Relaxed structures from a DFT study of the etch step (*Si)3SiF + HCl(g) → (*Si)2SiClF + *SiH (HCl breaking the Si-Si back bond) on Si(111), with one F on each top Si atom

They can include metastable forms, forms that only their symmetry keeps from distorting, and reference structures, such as a clean host or a free molecule. Many lattices were held, and may come from another functional. Learned potentials proposed many of the starting structures, and made any amorphous part.

A slab (1 Cl, 9 F, 10 H and 54 Si atoms), relaxed in r2SCAN+rVV10 with the first 27 atoms held:
74
Lattice="11.531 0 0 -5.7655 9.9861 0 0 0 27.5" pbc="T T F"
H 1.922 1.11 6
H 5.765 1.11 6
H 9.609 1.11 6
H 0 4.438 6
H 3.844 4.438 6
H 7.687 4.438 6
H -1.922 7.767 6
H 1.922 7.767 6
H 5.766 7.767 6
Si 1.922 1.11 7.495
Si 5.765 1.11 7.495
Si 9.609 1.11 7.495
Si 0 4.438 7.495
Si 3.844 4.438 7.495
Si 7.687 4.438 7.495
Si -1.922 7.767 7.495
Si 1.922 7.767 7.495
Si 5.766 7.767 7.495
Si 0 0 8.28
Si 3.844 0 8.28
Si 7.687 0 8.28
Si -1.922 3.329 8.28
Si 1.922 3.329 8.28
Si 5.766 3.329 8.28
Si -3.844 6.657 8.28
Si 0 6.657 8.28
Si 3.844 6.657 8.28
Si 0 0.001 10.625
Si 3.843 0.006 10.629
Si 7.688 0 10.626
Si 1.926 3.325 10.63
Si 5.762 3.326 10.63
Si 9.608 3.328 10.627
Si -3.842 6.656 10.624
Si -0.003 6.654 10.623
Si 3.844 6.658 10.625
Si 0.001 2.219 11.409
Si 3.845 2.22 11.441
Si 7.687 2.218 11.412
Si -1.922 5.545 11.413
Si 1.921 5.548 11.402
Si 5.768 5.547 11.404
Si -3.843 8.875 11.403
Si -0.001 8.873 11.399
Si 3.845 8.876 11.409
Si -0.001 8.875 13.747
Si 0.002 2.218 13.762
Si 3.845 2.225 13.812
Si 7.687 2.218 13.765
Si -1.921 5.544 13.769
Si 1.918 5.552 13.751
Si 5.77 5.551 13.754
Si -3.842 8.875 13.752
Si 3.844 8.877 13.763
Si 1.914 1.099 14.527
Si 5.775 1.095 14.527
Si 9.611 1.11 14.519
Si 0.005 4.436 14.519
Si 7.685 4.437 14.52
Si 3.843 4.465 14.521
Si -1.92 7.767 14.511
Si 1.919 7.769 14.511
Si 5.769 7.768 14.514
F 5.826 1.029 16.13
F 1.869 1.051 16.129
F 9.612 1.11 16.123
F 0.02 4.435 16.124
F 7.678 4.439 16.125
F 3.837 4.562 16.121
F -1.917 7.783 16.117
F 1.911 7.768 16.116
F 5.775 7.765 16.118
Cl 3.931 2.516 18.308
H 4.161 1.346 18.769

A slab (1 Cl, 9 F, 10 H and 54 Si atoms), relaxed in r2SCAN+rVV10 with the first 27 atoms held:
74
Lattice="11.531 0 0 -5.7655 9.9861 0 0 0 27.5" pbc="T T F"
H 1.922 1.11 6
H 5.765 1.11 6
H 9.609 1.11 6
H 0 4.438 6
H 3.844 4.438 6
H 7.687 4.438 6
H -1.922 7.767 6
H 1.922 7.767 6
H 5.766 7.767 6
Si 1.922 1.11 7.495
Si 5.765 1.11 7.495
Si 9.609 1.11 7.495
Si 0 4.438 7.495
Si 3.844 4.438 7.495
Si 7.687 4.438 7.495
Si -1.922 7.767 7.495
Si 1.922 7.767 7.495
Si 5.766 7.767 7.495
Si 0 0 8.28
Si 3.844 0 8.28
Si 7.687 0 8.28
Si -1.922 3.329 8.28
Si 1.922 3.329 8.28
Si 5.766 3.329 8.28
Si -3.844 6.657 8.28
Si 0 6.657 8.28
Si 3.844 6.657 8.28
Si 7.696 0.01 10.626
Si 11.523 0.01 10.626
Si -1.921 3.337 10.628
Si 1.932 3.328 10.632
Si 5.755 3.328 10.632
Si 0.025 6.633 10.639
Si 7.663 6.633 10.639
Si 3.844 6.667 10.645
Si -1.922 9.932 10.578
Si 3.844 2.144 11.321
Si 0.003 2.231 11.413
Si 7.685 2.232 11.412
Si -1.921 5.555 11.417
Si -3.851 8.868 11.366
Si 0.008 8.868 11.366
Si 3.845 8.889 11.439
Si 1.954 5.538 11.482
Si 5.735 5.539 11.481
Si 3.846 2.17 13.641
H 3.849 3.663 13.737
Si -3.809 8.963 13.695
Si -0.027 8.96 13.694
Si -0.004 2.277 13.768
Si 7.693 2.279 13.767
Si -1.92 5.6 13.771
Si 3.846 8.919 13.804
Si 1.904 5.638 13.864
Si 5.788 5.643 13.862
Si 1.922 1.171 14.495
Si 5.77 1.169 14.493
Si 9.61 1.163 14.53
Si -1.917 7.836 14.49
Si 1.854 7.891 14.53
Si 5.841 7.895 14.53
Si -0.01 4.487 14.56
Si 7.7 4.49 14.559
Si 3.848 5.175 15.126
F 1.935 1.096 16.096
F 5.756 1.093 16.094
F 9.61 1.175 16.134
F 3.847 6.424 16.149
F -1.914 7.854 16.093
F 1.693 8.007 16.12
F 6.004 8.007 16.121
F -0.046 4.447 16.164
F 7.734 4.455 16.163
Cl 3.85 3.628 16.478

A slab (1 Cl, 9 F, 10 H and 54 Si atoms), relaxed in r2SCAN+rVV10 with the first 27 atoms held:
74
Lattice="11.531 0 0 -5.7655 9.9861 0 0 0 27.5" pbc="T T F"
H 1.922 1.11 6
H 5.765 1.11 6
H 9.609 1.11 6
H 0 4.438 6
H 3.844 4.438 6
H 7.687 4.438 6
H -1.922 7.767 6
H 1.922 7.767 6
H 5.766 7.767 6
Si 1.922 1.11 7.495
Si 5.765 1.11 7.495
Si 9.609 1.11 7.495
Si 0 4.438 7.495
Si 3.844 4.438 7.495
Si 7.687 4.438 7.495
Si -1.922 7.767 7.495
Si 1.922 7.767 7.495
Si 5.766 7.767 7.495
Si 0 0 8.28
Si 3.844 0 8.28
Si 7.687 0 8.28
Si -1.922 3.329 8.28
Si 1.922 3.329 8.28
Si 5.766 3.329 8.28
Si -3.844 6.657 8.28
Si 0 6.657 8.28
Si 3.844 6.657 8.28
Si 0.001 -0.001 10.625
Si 3.845 0 10.628
Si -1.921 3.328 10.626
Si 1.923 3.328 10.627
Si 5.766 3.327 10.626
Si -3.841 6.656 10.626
Si 0 6.658 10.627
Si 3.845 6.657 10.626
Si 1.923 9.985 10.627
Si 0.001 2.218 11.41
Si 3.845 2.218 11.413
Si 7.689 2.217 11.41
Si -1.92 5.545 11.411
Si 1.924 5.547 11.408
Si 5.768 5.546 11.406
Si -3.842 8.875 11.41
Si 0.001 8.877 11.414
Si 3.846 8.876 11.411
Si 0 2.217 13.763
Si 3.844 2.214 13.769
Si 7.689 2.216 13.763
Si -1.919 5.546 13.765
Si 1.922 5.547 13.76
Si 5.772 5.548 13.758
Si -3.842 8.874 13.763
Si 0 8.875 13.769
Si 3.845 8.875 13.765
Si 1.919 1.105 14.522
Si 5.769 1.108 14.525
Si 9.611 1.108 14.521
Si 0.004 4.435 14.521
Si 3.849 4.44 14.503
Si 7.692 4.435 14.518
Si -1.921 7.764 14.522
Si 1.924 7.765 14.521
Si 5.767 7.765 14.52
F 1.911 1.099 16.123
F 5.773 1.117 16.128
F 9.608 1.108 16.124
F 0.016 4.437 16.124
F 7.686 4.436 16.122
F 3.855 4.461 16.118
F -1.923 7.759 16.126
F 1.929 7.757 16.125
F 5.766 7.754 16.123
H 3.52 3.528 17.999
Cl 3.228 2.667 18.899

A slab (1 Cl, 9 F, 10 H and 54 Si atoms), relaxed in r2SCAN+rVV10 with the first 27 atoms held:
74
Lattice="11.531 0 0 -5.7655 9.9861 0 0 0 27.5" pbc="T T F"
H 1.922 1.11 6
H 5.765 1.11 6
H 9.609 1.11 6
H 0 4.438 6
H 3.844 4.438 6
H 7.687 4.438 6
H -1.922 7.767 6
H 1.922 7.767 6
H 5.766 7.767 6
Si 1.922 1.11 7.495
Si 5.765 1.11 7.495
Si 9.609 1.11 7.495
Si 0 4.438 7.495
Si 3.844 4.438 7.495
Si 7.687 4.438 7.495
Si -1.922 7.767 7.495
Si 1.922 7.767 7.495
Si 5.766 7.767 7.495
Si 0 0 8.28
Si 3.844 0 8.28
Si 7.687 0 8.28
Si -1.922 3.329 8.28
Si 1.922 3.329 8.28
Si 5.766 3.329 8.28
Si -3.844 6.657 8.28
Si 0 6.657 8.28
Si 3.844 6.657 8.28
Si 0 0.001 10.625
Si 3.844 0.002 10.628
Si 7.688 0 10.627
Si -1.922 3.329 10.626
Si 1.922 3.329 10.627
Si 5.764 3.328 10.627
Si -3.841 6.657 10.626
Si -0.001 6.659 10.627
Si 3.844 6.659 10.626
Si -0.001 2.22 11.41
Si 3.843 2.22 11.419
Si 7.687 2.22 11.409
Si -1.921 5.547 11.413
Si 1.922 5.549 11.407
Si 5.767 5.548 11.406
Si -3.843 8.876 11.409
Si 0.001 8.878 11.413
Si 3.845 8.877 11.411
Si -0.001 2.22 13.762
Si 3.844 2.219 13.777
Si 7.689 2.219 13.761
Si -1.92 5.548 13.768
Si 1.921 5.55 13.758
Si 5.771 5.551 13.757
Si -3.842 8.877 13.762
Si 0.001 8.878 13.767
Si 3.843 8.878 13.765
Si 1.917 1.108 14.52
Si 5.771 1.11 14.525
Si 9.61 1.111 14.521
Si 0.004 4.438 14.521
Si 3.847 4.446 14.508
Si 7.689 4.436 14.519
Si -1.92 7.767 14.522
Si 1.923 7.767 14.521
Si 5.766 7.768 14.516
F 1.9 1.099 16.122
F 5.789 1.107 16.127
F 9.609 1.112 16.124
F 0.015 4.439 16.126
F 7.681 4.437 16.123
F 3.848 4.481 16.121
F -1.922 7.765 16.125
F 1.927 7.756 16.126
F 5.766 7.762 16.12
H 3.926 3.357 17.979
Cl 3.914 2.279 18.666

A slab (1 Cl, 9 F, 10 H and 54 Si atoms), relaxed in r2SCAN+rVV10 with the first 27 atoms held:
74
Lattice="11.531 0 0 -5.7655 9.9861 0 0 0 27.5" pbc="T T F"
H 1.922 1.11 6
H 5.765 1.11 6
H 9.609 1.11 6
H 0 4.438 6
H 3.844 4.438 6
H 7.687 4.438 6
H -1.922 7.767 6
H 1.922 7.767 6
H 5.766 7.767 6
Si 1.922 1.11 7.495
Si 5.765 1.11 7.495
Si 9.609 1.11 7.495
Si 0 4.438 7.495
Si 3.844 4.438 7.495
Si 7.687 4.438 7.495
Si -1.922 7.767 7.495
Si 1.922 7.767 7.495
Si 5.766 7.767 7.495
Si 0 0 8.28
Si 3.844 0 8.28
Si 7.687 0 8.28
Si -1.922 3.329 8.28
Si 1.922 3.329 8.28
Si 5.766 3.329 8.28
Si -3.844 6.657 8.28
Si 0 6.657 8.28
Si 3.844 6.657 8.28
Si 0 -0.001 10.625
Si -1.921 3.329 10.627
Si 1.922 3.328 10.627
Si 5.767 3.328 10.626
Si -3.843 6.657 10.626
Si 0.001 6.657 10.628
Si 3.844 6.657 10.627
Si -1.92 9.984 10.627
Si 1.923 9.985 10.627
Si 0.001 2.217 11.41
Si 3.845 2.218 11.407
Si 7.689 2.218 11.41
Si -1.921 5.547 11.412
Si 1.924 5.547 11.411
Si 5.767 5.547 11.409
Si -3.843 8.876 11.408
Si 0.002 8.876 11.416
Si 3.845 8.875 11.413
Si -0.001 2.217 13.763
Si 3.846 2.214 13.759
Si 7.69 2.217 13.763
Si -1.922 5.548 13.766
Si 1.921 5.545 13.766
Si 5.77 5.549 13.762
Si -3.842 8.877 13.761
Si 0.003 8.873 13.772
Si 3.843 8.874 13.767
Si 1.923 1.11 14.518
Si 5.769 1.108 14.521
Si 9.611 1.107 14.522
Si -0.001 4.434 14.52
Si 3.849 4.434 14.505
Si 7.69 4.436 14.52
Si -1.923 7.767 14.522
Si 1.926 7.76 14.53
Si 5.769 7.768 14.519
F 1.931 1.117 16.122
F 5.764 1.12 16.125
F 9.611 1.109 16.125
F -0.003 4.428 16.122
F 3.858 4.426 16.12
F 7.682 4.434 16.124
F -1.932 7.772 16.125
F 1.934 7.753 16.134
F 5.776 7.767 16.123
H 2.864 4.509 18.066
Cl 1.955 4.703 18.944
